Relaxed structures: amorphous Zn51Si29W20 oxide

A learned potential made each cell by melting and quenching, and DFT then relaxed it at 0 K.

A cell of the glass, with its volume free (O63Si10W8Zn19), relaxed in r2SCAN+rVV10:
100
Lattice="11.1495 0 0 0 11.1495 0 0 0 11.1495" pbc="T T T"
O 0.375 1.275 0.196
O 5.125 8.982 0.415
O 10.317 3.596 0.478
O 9.503 7.071 0.731
Si 6.593 1.891 0.765
Zn 3.986 0.123 0.928
O 3.65 4.2 1.014
O 7.836 0.928 1.052
O 2.772 1.643 1.188
Zn 5.609 4.422 1.225
Si 1.253 1.316 1.589
O 1.149 4.888 1.552
Si 11.089 3.884 1.887
Zn 4.77 7.817 1.879
Si 2.702 5.049 1.984
O 3.117 6.629 1.971
O 6.013 2.715 2.091
O 5.972 6.197 2.234
O 0.715 7.501 2.194
Zn 8.709 10.963 2.151
Zn 10.03 7.848 2.443
O 5.196 11.006 2.44
O 0.547 2.501 2.47
O 1.178 11.141 2.496
O 3.165 9.052 2.612
O 10.11 9.808 2.58
O 10.101 4.497 3.005
W 2.041 7.899 3.33
O 6.026 8.503 3.469
Si 0.151 10.448 3.546
O 2.742 4.592 3.57
O 8.603 7.452 3.634
O 7.651 4.938 3.664
W 6.978 6.737 3.67
Zn 6.435 2.882 3.923
O 7.754 10.667 3.902
O 8.492 2.517 4.038
W 5.926 10.639 3.981
Si 8.974 4.053 4.063
O 1.005 9.195 4.224
O 3.159 7.065 4.598
O 10.723 0.238 4.668
O 0.877 6.326 4.738
O 5.855 1.134 4.772
Zn 9.069 0.936 5.006
Zn 4.669 8.016 5.142
W 2.24 5.058 5.332
O 6.21 6.593 5.277
O 4.798 10.005 5.293
O 9.414 4.469 5.578
O 6.354 3.631 5.711
O 1.205 3.773 5.76
O 3.876 4.398 6.003
Zn 0.418 6.937 6.488
Zn 6.463 1.74 6.593
O 7.319 9.169 6.722
O 8.199 0.871 6.752
Si 5.224 4.024 6.808
O 8.349 6.648 6.911
O 2.178 6.033 7.117
O 4.584 8.048 7.051
Zn 6.482 7.284 7.214
W 9.136 5.121 7.289
Zn 4.747 9.986 7.306
O 0.837 8.522 7.46
O 9.785 10.103 7.633
O 5.176 2.694 7.747
O 5.606 5.324 7.75
O 10.887 5.412 7.657
Zn 2.783 7.909 7.745
W 7.928 10.438 7.757
O 6.079 0.099 7.971
O 8.096 3.883 8.012
Si 11.118 9.547 8.372
O 3.278 9.875 8.564
Zn 1.577 4.908 8.751
O 0.861 10.746 8.96
O 6.093 7.397 9.121
Zn 5.02 1.423 9.185
O 3.589 4.546 9.309
O 9.048 5.942 9.342
O 3.063 1.274 9.398
O 9.903 2.236 9.401
W 4.76 5.96 9.376
O 7.791 9.932 9.484
Si 2.412 10.951 9.467
O 3.354 7.162 9.601
O 10.471 8.614 9.596
Zn 8.319 3.083 9.788
O 1.176 3.357 9.883
O 0.642 6.166 10.183
W 10.214 6.914 10.267
Zn 6.442 8.865 10.273
Si 11.017 2.583 10.478
Zn 3.466 8.716 10.637
Zn 2.909 2.923 10.747
O 5.563 5.622 10.871
O 6.937 3.183 10.965
O 2.574 10.336 10.992
O 5.398 1.121 11.069

A cell of the glass, with its volume free (O65Si11W8Zn19), relaxed in r2SCAN+rVV10:
103
Lattice="11.3637 0 0 0 11.3637 0 0 0 11.3637" pbc="T T T"
O 6.806 3.765 0.077
W 5.336 2.812 0.237
Zn 8.739 4.416 0.193
Si 9.394 9.238 0.199
O 2.001 5.449 0.303
W 2.77 9.299 0.32
O 1.55 2.771 0.426
O 10.77 5.154 0.546
O 11.151 0.67 0.552
O 8.692 7.881 0.806
Si 10.048 1.806 0.943
O 3.631 7.993 1.15
W 0.675 4.091 1.274
Zn 3.696 6.045 1.277
O 1.526 10.198 1.294
O 10.252 9.792 1.479
O 8.82 1.034 1.642
Si 0.075 10.875 1.686
Zn 10.011 6.686 1.754
O 4.807 2.496 1.882
O 10.736 2.883 1.966
O 8.587 5.275 1.987
O 0.23 7.324 2.54
O 7.547 2.953 2.806
O 1.372 4.505 2.834
Si 7.956 1.378 2.968
Si 7.731 4.526 3.128
O 6.219 5.153 3.11
O 0.251 0.007 3.173
O 3.652 6.048 3.162
O 6.623 0.531 3.257
Zn 1.633 6.304 3.5
Zn 5.031 1.528 3.565
O 3.395 0.537 3.793
Si 4.942 5.595 4.038
Zn 0.187 8.559 3.971
O 2.071 9.321 4.048
O 8.862 1.141 4.279
Zn 10.486 0.285 4.621
O 8.5 4.566 4.588
O 4.477 4.256 4.87
W 3.02 10.549 4.875
O 5.485 6.732 5.019
O 10.254 9.589 4.962
O 0.922 7.061 5.13
O 8.09 7.719 5.244
O 4.55 9.817 5.4
Zn 7.26 0.806 5.516
O 5.616 1.954 5.473
Si 5.35 3.47 5.993
W 8.86 9.086 6.037
Zn 4.708 8.071 6.169
O 7.717 10.451 6.216
O 1.827 2.414 6.306
Zn 6.962 6.41 6.308
W 8.739 3.911 6.363
O 10.488 3.852 6.408
O 6.651 4.344 6.395
O 2.187 11.069 6.406
O 11.054 0.555 6.453
O 8.263 2.227 6.518
Si 1.556 6.787 6.569
O 3.194 7.015 6.704
O 1.533 5.201 6.938
W 1.131 1.199 7.277
O 8.584 5.768 7.262
O 4.421 3.465 7.354
O 6.107 7.669 7.54
Zn 3.325 5.026 7.648
O 9.452 8.537 7.599
O 1.001 7.77 7.754
Zn 0.388 4.273 8.123
Zn 4.789 2.068 8.474
O 8.831 3.742 8.479
O 0.187 2.236 8.585
O 4.244 9.064 8.59
Zn 2.744 7.812 8.708
O 5.629 0.439 8.787
O 2.372 0.715 8.752
Si 9.079 5.346 8.782
O 10.646 5.721 8.92
Zn 10.82 7.799 8.908
Si 5.725 8.397 8.926
O 8.394 0.712 9.088
Zn 3.873 10.877 9.06
Zn 9.679 2.154 9.162
O 6.776 9.644 9.186
O 2.207 3.904 9.391
O 3.412 6.106 9.368
W 7.109 11.301 9.98
Zn 2.066 2.075 10.11
O 8.292 5.75 10.117
O 4.178 2.193 10.299
O 5.743 7.538 10.279
O 1.914 8.623 10.319
O 10.295 8.934 10.3
Si 2.92 4.965 10.393
O 9.573 2.672 11.032
Zn 7.376 7.191 11.019
O 3.915 10.497 11.046
O 6.404 1.163 11.2
O 8.178 10.348 11.208
O 4.254 4.507 11.336

A cell of the glass, with its volume free (O65Si11W8Zn19), relaxed in r2SCAN+rVV10:
103
Lattice="11.2768 0 0 0 11.2768 0 0 0 11.2768" pbc="T T T"
Zn 10.878 9.518 0.049
O 8.734 1.467 0.346
O 9.785 8.076 0.698
O 11.207 5.697 0.85
O 1.118 10.492 0.907
O 8.385 5.952 1.004
Zn 6.955 7.39 1.091
Zn 1.928 1.168 1.214
O 5.962 2.286 1.209
Zn 4.837 10.052 1.338
O 3.468 3.175 1.533
O 3.881 0.584 1.583
W 7.471 1.268 1.573
Zn 3.94 7.157 1.621
O 3.142 9.037 1.655
O 6.796 10.927 1.662
O 5.476 8.265 1.926
Si 4.521 2.004 2.007
Si 1.692 9.514 2.105
O 2.377 6.051 2.22
O 0.772 8.179 2.195
Si 9.493 8.263 2.308
O 7.932 8.298 2.523
O 0.914 1.7 2.698
O 10.022 9.751 2.74
Zn 3.443 4.549 2.944
O 5.075 5.537 2.892
W 0.718 6.355 2.994
O 10.045 6.94 3.12
O 8.039 1.762 3.165
O 0.208 4.666 3.242
O 1.645 10.458 3.467
O 4.857 2.093 3.61
Zn 6.339 8.411 3.641
Si 0.926 0.597 3.876
Zn 8.569 5.863 4.175
O 7.081 4.273 4.287
Si 5.931 5.441 4.265
Si 9.824 10.233 4.288
Zn 0.825 3.284 4.399
O 10.713 0.306 4.474
O 6.865 6.748 4.493
Zn 6.75 2.431 4.555
O 2.699 4.006 4.635
O 1.135 6.84 4.633
O 8.275 10.627 4.56
O 1.639 1.443 5.089
Zn 3.623 1.66 5.07
O 5.917 9.572 5.061
O 10.306 9.097 5.303
O 4.865 5.297 5.499
O 9.846 5.691 5.536
O 6.732 1.09 5.935
O 10.828 3.173 5.909
Si 3.609 4.377 5.947
Zn 10.942 7.279 5.941
W 7.042 10.586 6.006
O 3.724 11.24 6.007
O 4.183 2.931 6.477
Si 10.213 4.522 6.622
O 2.872 8.574 6.591
Zn 0.355 1.586 6.802
O 0.996 10.819 6.992
O 2.836 5.123 7.129
O 8.311 9.914 7.077
W 2.71 10.275 7.07
Zn 10.298 9.927 7.163
O 8.833 4.147 7.422
O 11.223 5.263 7.596
Zn 3.114 6.977 7.584
O 11.237 8.261 7.572
O 5.797 10.28 7.62
O 9.944 0.663 7.897
O 1.551 2.27 8.159
Zn 4.368 2.863 8.335
O 4.84 6.882 8.454
Zn 1.475 4.867 8.573
O 3.302 10.486 8.766
Si 8.301 4.085 8.938
O 1.772 6.822 9.015
Si 0.488 7.794 9.026
O 6.873 4.838 9.05
O 5.019 1.349 9.263
O 8.183 2.515 9.301
W 5.766 11.024 9.268
O 7.509 0.073 9.524
W 9.364 1.022 9.573
O 4.436 4.22 9.61
Si 1.185 2.349 9.722
W 5.447 5.897 9.773
O 10.442 7.157 9.766
O 10.833 2.11 9.945
O 0.858 9.139 9.867
O 9.34 4.755 10.029
O 1.594 3.842 10.247
Zn 2.072 10.556 10.301
O 9.895 10.807 10.363
O 6.596 7.042 10.54
O 1.975 1.22 10.583
O 5.2 10.056 10.642
Zn 3.237 4.295 11.188
W 9.803 6.136 11.204
O 4.257 6.032 11.254
